Relaxed structures from a DFT study of a single Cu adatom on Ta(110) with Mo in a quarter of its top layer

They can include metastable forms and reference structures, such as a clean host or a free molecule. Learned potentials proposed many of the starting structures, and made any amorphous part.

A clean slab (Mo4Ta60), relaxed in r2SCAN+rVV10 with the first 32 atoms held:
64
Lattice="11.4114 0 0 -3.8038 10.7588 0 0 0 22.5" pbc="T T F"
Ta 0 0 2
Ta 2.853 0 2
Ta 5.706 0 2
Ta 8.559 0 2
Ta -0.951 2.69 2
Ta 1.902 2.69 2
Ta 4.755 2.69 2
Ta 7.608 2.69 2
Ta -1.902 5.38 2
Ta 0.951 5.379 2
Ta 3.804 5.38 2
Ta 6.657 5.379 2
Ta -2.853 8.069 2
Ta 0 8.069 2
Ta 2.853 8.069 2
Ta 5.706 8.069 2
Ta 0.951 1.345 4.329
Ta 3.804 1.345 4.329
Ta 6.657 1.345 4.329
Ta 9.51 1.345 4.329
Ta 0 4.035 4.329
Ta 2.853 4.035 4.329
Ta 5.706 4.035 4.329
Ta 8.559 4.035 4.329
Ta -0.951 6.724 4.329
Ta 1.902 6.724 4.329
Ta 4.755 6.724 4.329
Ta 7.608 6.724 4.329
Ta -1.902 9.414 4.329
Ta 0.951 9.414 4.329
Ta 3.804 9.414 4.329
Ta 6.657 9.414 4.329
Ta 4.732 2.706 6.63
Ta 10.437 2.706 6.63
Ta 0.974 5.363 6.63
Ta 6.68 5.363 6.63
Ta 2.83 8.086 6.63
Ta 8.535 8.086 6.63
Ta -0.928 10.742 6.63
Ta 4.778 10.742 6.63
Ta 0.019 0.026 6.668
Ta 5.724 0.026 6.668
Ta 1.883 2.663 6.668
Ta 7.589 2.663 6.668
Ta -1.883 5.406 6.668
Ta 3.822 5.406 6.668
Ta -0.019 8.043 6.668
Ta 5.687 8.043 6.668
Mo 0.951 1.345 8.777
Mo 6.657 1.345 8.777
Mo -0.951 6.724 8.777
Mo 4.755 6.724 8.777
Ta 3.804 1.345 8.854
Ta 9.51 1.345 8.854
Ta 0 4.035 8.854
Ta 2.853 4.035 8.873
Ta 5.706 4.035 8.854
Ta 8.559 4.035 8.873
Ta 1.902 6.724 8.854
Ta 7.608 6.724 8.854
Ta -1.902 9.414 8.854
Ta 0.951 9.414 8.873
Ta 3.804 9.414 8.854
Ta 6.657 9.414 8.873

A clean slab (Mo4Ta60), relaxed in PBEsol with the first 32 atoms held:
64
Lattice="11.3674 0 0 -3.7891 10.7173 0 0 0 22.4132" pbc="T T F"
Ta 0 0 1.992
Ta 2.842 0 1.992
Ta 5.684 0 1.992
Ta 8.526 0 1.992
Ta -0.947 2.679 1.992
Ta 1.895 2.679 1.992
Ta 4.736 2.679 1.992
Ta 7.578 2.679 1.992
Ta -1.895 5.359 1.992
Ta 0.947 5.359 1.992
Ta 3.789 5.359 1.992
Ta 6.631 5.359 1.992
Ta -2.842 8.038 1.992
Ta 0 8.038 1.992
Ta 2.842 8.038 1.992
Ta 5.684 8.038 1.992
Ta 0.947 1.34 4.313
Ta 3.789 1.34 4.313
Ta 6.631 1.34 4.313
Ta 9.473 1.34 4.313
Ta 0 4.019 4.313
Ta 2.842 4.019 4.313
Ta 5.684 4.019 4.313
Ta 8.525 4.019 4.313
Ta -0.947 6.698 4.313
Ta 1.895 6.698 4.313
Ta 4.736 6.698 4.313
Ta 7.578 6.698 4.313
Ta -1.895 9.378 4.313
Ta 0.947 9.378 4.313
Ta 3.789 9.378 4.313
Ta 6.631 9.378 4.313
Ta 0.015 0.021 6.638
Ta 5.699 0.021 6.638
Ta 1.879 2.658 6.638
Ta 4.716 2.693 6.608
Ta 7.563 2.658 6.638
Ta 10.4 2.693 6.608
Ta 0.967 5.345 6.608
Ta 6.651 5.345 6.608
Ta -1.879 5.38 6.638
Ta 3.804 5.38 6.638
Ta -0.015 8.017 6.638
Ta 5.669 8.017 6.638
Ta 2.822 8.052 6.608
Ta 8.505 8.052 6.608
Ta -0.927 10.703 6.608
Ta 4.756 10.703 6.608
Mo 0.947 1.34 8.731
Mo 6.631 1.34 8.731
Mo -0.947 6.698 8.731
Mo 4.736 6.698 8.731
Ta 3.789 1.34 8.824
Ta 9.473 1.34 8.824
Ta 0 4.019 8.824
Ta 2.842 4.019 8.84
Ta 5.684 4.019 8.824
Ta 8.525 4.019 8.84
Ta 1.895 6.698 8.824
Ta 7.578 6.698 8.824
Ta -1.895 9.378 8.824
Ta 0.947 9.378 8.84
Ta 3.789 9.378 8.824
Ta 6.631 9.378 8.84

A clean slab (Mo4Ta60), relaxed in RPBE with the first 32 atoms held:
64
Lattice="11.5673 0 0 -3.8558 10.9058 0 0 0 22.8073" pbc="T T F"
Ta 0 0 2.027
Ta 2.892 0 2.027
Ta 5.784 0 2.027
Ta 8.675 0 2.027
Ta -0.964 2.727 2.027
Ta 1.928 2.727 2.027
Ta 4.82 2.727 2.027
Ta 7.712 2.727 2.027
Ta -1.928 5.453 2.027
Ta 0.964 5.453 2.027
Ta 3.856 5.453 2.027
Ta 6.748 5.453 2.027
Ta -2.892 8.179 2.027
Ta 0 8.179 2.027
Ta 2.892 8.179 2.027
Ta 5.784 8.179 2.027
Ta 0.964 1.363 4.388
Ta 3.856 1.363 4.388
Ta 6.748 1.363 4.388
Ta 9.639 1.363 4.388
Ta 0 4.09 4.388
Ta 2.892 4.09 4.388
Ta 5.784 4.09 4.388
Ta 8.675 4.09 4.388
Ta -0.964 6.816 4.388
Ta 1.928 6.816 4.388
Ta 4.82 6.816 4.388
Ta 7.712 6.816 4.388
Ta -1.928 9.543 4.388
Ta 0.964 9.543 4.388
Ta 3.856 9.543 4.388
Ta 6.748 9.543 4.388
Ta 4.797 2.743 6.723
Ta 10.58 2.743 6.723
Ta 0.987 5.437 6.723
Ta 6.771 5.437 6.723
Ta 2.869 8.196 6.723
Ta 8.652 8.196 6.723
Ta -0.941 10.889 6.723
Ta 4.843 10.889 6.723
Ta 0.019 0.026 6.76
Ta 5.802 0.026 6.76
Ta 1.909 2.7 6.76
Ta 7.693 2.7 6.76
Ta -1.909 5.479 6.76
Ta 3.874 5.479 6.76
Ta -0.018 8.153 6.76
Ta 5.765 8.153 6.76
Mo 0.964 1.363 8.88
Mo 6.748 1.363 8.88
Mo -0.964 6.816 8.88
Mo 4.82 6.816 8.88
Ta 3.856 1.363 8.968
Ta 9.639 1.363 8.968
Ta 0 4.09 8.968
Ta 2.892 4.09 8.985
Ta 5.784 4.09 8.968
Ta 8.675 4.09 8.985
Ta 1.928 6.816 8.968
Ta 7.712 6.816 8.968
Ta -1.928 9.543 8.968
Ta 0.964 9.543 8.985
Ta 3.856 9.543 8.968
Ta 6.748 9.543 8.985
